Relaxed point defects in NiNaO2 (C2/m)

Each is one defect in a periodic cell, named by the atoms that it adds and removes. Nearby atoms may have rearranged, and its site needn't be the most stable one. Unless it was free, the lattice is the bulk crystal's, which may come from another functional.

One Na vacancy (Na23Ni24O48, net moment 1 μB), relaxed in r2SCAN+U:
95
Lattice="-3.3653 8.4934 -5.1936 -3.3653 -8.4934 -5.1936 -3.9467 0 10.4214" pbc="T T T"
Na -5.053 -2.805 -7.789
Na -5.136 0.047 -7.774
Na -5.143 2.778 -7.781
O -4.118 -4.244 -6.239
O -4.114 -1.407 -6.227
O -4.113 1.423 -6.215
O -4.121 4.254 -6.205
O -6.778 0.002 -6.137
Ni -3.38 -5.669 -5.207
Ni -3.374 -2.835 -5.201
Ni -6.031 -1.418 -5.159
Ni -8.685 0.007 -5.158
Ni -3.367 0.001 -5.196
Ni -3.364 2.833 -5.189
Ni -6.032 4.249 -5.159
Ni -3.396 5.663 -5.175
Ni -6.033 1.417 -5.148
O -5.296 -5.669 -4.231
O -5.274 -2.86 -4.159
O -5.302 5.704 -4.151
O -7.955 -1.426 -4.127
O -5.267 -0.004 -4.133
O -7.949 1.422 -4.114
O -5.27 2.847 -4.13
Na -4.359 -4.441 -2.6
Na -7.016 -2.853 -2.582
Na -1.711 -2.87 -2.626
Na -4.351 -1.466 -2.617
Na -7.022 -0.011 -2.575
Na -4.356 1.416 -2.598
Na -7.015 2.836 -2.571
Na -1.688 2.84 -2.605
Na -4.349 4.29 -2.578
Na -4.352 7.259 -2.558
O -6.09 -4.248 -1
O -3.409 -2.841 -1.028
O -6.061 -1.421 -1.012
O -8.778 -0.02 -1.009
O -3.407 -0.025 -1.048
O -6.093 1.407 -1.009
O -0.759 1.402 -1.045
O -3.434 2.825 -1.047
O -6.088 4.248 -1.003
O -3.432 5.683 -1.021
O -3.41 -5.651 -0.948
O -0.963 -1.422 -0.944
Ni -5.322 -5.667 0.03
Ni -8.002 -4.24 0.026
Ni -5.304 -2.838 -0.004
Ni -8.013 -1.415 0.026
Ni -2.673 -1.416 -0.012
Ni -5.312 0.002 -0.005
Ni -0.043 0.012 0.011
Ni -8.022 1.408 0.021
Ni -2.671 1.414 -0.026
Ni -5.34 2.83 0.013
Ni -2.675 4.247 -0.02
Ni -5.331 5.664 0.023
O -4.376 -1.407 0.942
O -4.581 -4.224 1.047
O -7.233 -2.813 1.049
O -7.245 -0.01 1.048
O -1.949 -0.014 0.98
O -9.902 1.409 0.996
O -4.584 1.403 1.024
O -4.587 4.232 1.043
O -7.265 -5.648 1.065
O -9.96 -1.407 1.057
O -7.276 2.821 1.053
O -7.269 5.657 1.063
Na -6.325 -7.075 2.621
Na -6.325 -4.243 2.623
Na -3.632 -2.82 2.645
Na -6.311 -1.399 2.628
Na -3.547 0.067 2.635
Na -6.326 1.42 2.624
Na -3.566 2.785 2.605
Na -6.326 4.227 2.621
Na -6.342 7.07 2.619
O -5.385 -5.662 4.179
O -5.383 -2.827 4.181
O -2.719 -1.407 4.202
O -5.367 0.005 4.18
O -5.375 2.836 4.192
O -5.419 5.672 4.197
O -2.737 1.421 4.253
Ni -4.649 -4.25 5.219
Ni -4.637 -1.414 5.218
Ni -4.627 1.419 5.223
O -6.569 -4.259 6.239
O -6.561 -1.421 6.242
O -3.905 -0.006 6.267
O -6.564 1.42 6.25
O -6.556 4.26 6.253
Na -5.648 0.007 7.787
